Relaxed crystal structures

Ba5IrGe2 (Fmmm), relaxed in r2SCAN:
{"group": "Fmmm", "cell": {"a": 11.929, "b": 12.165, "c": 15.833}, "sites": [["Ba", "8e", 0.25, 0.25, 0], ["Ba", "16n", 0.1765, 0, 0.1384], ["Ba", "16m", 0, 0.3077, 0.1353], ["Ir", "8h", 0, 0.107, 0], ["Ge", "8g", 0.3927, 0, 0], ["Ge", "8f", 0.25, 0.25, 0.25]]}

Ba12Mg3Ir2 (Immm), relaxed in r2SCAN:
{"group": "Immm", "cell": {"a": 11.307, "b": 11.482, "c": 11.901}, "sites": [["Ba", "8l", 0, 0.2527, 0.3027], ["Ba", "8m", 0.2578, 0, 0.1972], ["Ba", "8n", 0.1667, 0.3351, 0], ["Ir", "4j", 0.5, 0, 0.3289], ["Mg", "2a", 0, 0, 0], ["Mg", "2b", 0, 0.5, 0.5], ["Mg", "2c", 0.5, 0.5, 0]]}

Ba6MgIrZn (Immm), no spin, relaxed in r2SCAN:
{"group": "Immm", "cell": {"a": 11.046, "b": 11.36, "c": 12.239}, "sites": [["Ba", "8l", 0, 0.215, 0.2698], ["Ba", "8m", 0.3049, 0, 0.2041], ["Ba", "8n", 0.1957, 0.3214, 0], ["Ir", "4j", 0.5, 0, 0.391], ["Mg", "2a", 0, 0, 0], ["Zn", "4h", 0, 0.3897, 0.5], ["Mg", "2c", 0.5, 0.5, 0]]}

Ba5IrPb2 (Fmmm), relaxed in r2SCAN:
{"group": "Fmmm", "cell": {"a": 12.607, "b": 12.707, "c": 16.203}, "sites": [["Ba", "8e", 0.25, 0.25, 0], ["Ba", "16n", 0.1654, 0, 0.1375], ["Ba", "16m", 0, 0.3, 0.131], ["Ir", "8h", 0, 0.1027, 0], ["Pb", "8g", 0.3804, 0, 0], ["Pb", "8f", 0.25, 0.25, 0.25]]}

Ba5IrCdPb (Fmmm), relaxed in r2SCAN:
{"group": "Fmmm", "cell": {"a": 12.726, "b": 12.684, "c": 15.878}, "sites": [["Ba", "8e", 0.25, 0.25, 0], ["Ba", "16n", 0.163, 0, 0.1376], ["Ba", "16m", 0, 0.2944, 0.134], ["Ir", "8h", 0, 0.1042, 0], ["Cd", "8g", 0.3899, 0, 0], ["Pb", "8f", 0.25, 0.25, 0.25]]}

Ba13Ir2Zn4 (Immm), relaxed in r2SCAN:
{"group": "Immm", "cell": {"a": 11.918, "b": 12.279, "c": 12.054}, "sites": [["Ba", "8l", 0, 0.1911, 0.3143], ["Ba", "8m", 0.3244, 0, 0.2074], ["Ba", "8n", 0.1737, 0.3287, 0], ["Ba", "2a", 0, 0, 0], ["Ir", "4j", 0.5, 0, 0.3925], ["Zn", "4h", 0, 0.3996, 0.5], ["Zn", "4f", 0.3947, 0.5, 0]]}

Ba13Ir2Cd4 (Immm), relaxed in r2SCAN:
{"group": "Immm", "cell": {"a": 12.122, "b": 12.482, "c": 12.368}, "sites": [["Ba", "8l", 0, 0.1848, 0.3076], ["Ba", "8m", 0.3264, 0, 0.2169], ["Ba", "8n", 0.1676, 0.3246, 0], ["Ba", "2a", 0, 0, 0], ["Ir", "4j", 0.5, 0, 0.3965], ["Cd", "4h", 0, 0.3875, 0.5], ["Cd", "4f", 0.3825, 0.5, 0]]}

MgIr3Sn6 (I4/mmm), relaxed in r2SCAN:
{"group": "I4/mmm", "cell": {"a": 9.287, "c": 9.599}, "sites": [["Mg", "4d", 0, 0.5, 0.25], ["Sn", "8j", 0.2458, 0.5, 0], ["Sn", "16m", 0.164, 0.164, 0.1622], ["Ir", "4e", 0, 0, 0.3445], ["Ir", "8i", 0.3414, 0, 0]]}

Ba2IrCd (P63/mmc), relaxed in r2SCAN:
{"group": "P6_3/mmc", "cell": {"a": 4.703, "c": 16.968}, "sites": [["Ba", "4f", "1/3", "2/3", 0.629], ["Ir", "2c", "1/3", "2/3", 0.25], ["Cd", "2b", 0, 0, 0.25]]}

Ba5IrPbGe (Fmmm), relaxed in r2SCAN:
{"group": "Fmmm", "cell": {"a": 12.097, "b": 12.364, "c": 16.423}, "sites": [["Ba", "8e", 0.25, 0.25, 0], ["Ba", "16n", 0.1739, 0, 0.1326], ["Ba", "16m", 0, 0.3108, 0.1301], ["Ir", "8h", 0, 0.106, 0], ["Ge", "8g", 0.3921, 0, 0], ["Pb", "8f", 0.25, 0.25, 0.25]]}

Sr5IrPbGe (Fmmm), relaxed in r2SCAN:
{"group": "Fmmm", "cell": {"a": 11.532, "b": 11.78, "c": 15.789}, "sites": [["Sr", "8e", 0.25, 0.25, 0], ["Sr", "16n", 0.1734, 0, 0.1327], ["Sr", "16m", 0, 0.3165, 0.1302], ["Ir", "8h", 0, 0.1094, 0], ["Ge", "8g", 0.3855, 0, 0], ["Pb", "8f", 0.25, 0.25, 0.25]]}

Ba5IrGeBi (Fmmm), relaxed in r2SCAN:
{"group": "Fmmm", "cell": {"a": 12.364, "b": 12.358, "c": 15.917}, "sites": [["Ba", "8e", 0.25, 0.25, 0], ["Ba", "16n", 0.1684, 0, 0.1347], ["Ba", "16m", 0, 0.3137, 0.1305], ["Ir", "8h", 0, 0.1068, 0], ["Ge", "8g", 0.3881, 0, 0], ["Bi", "8f", 0.25, 0.25, 0.25]]}
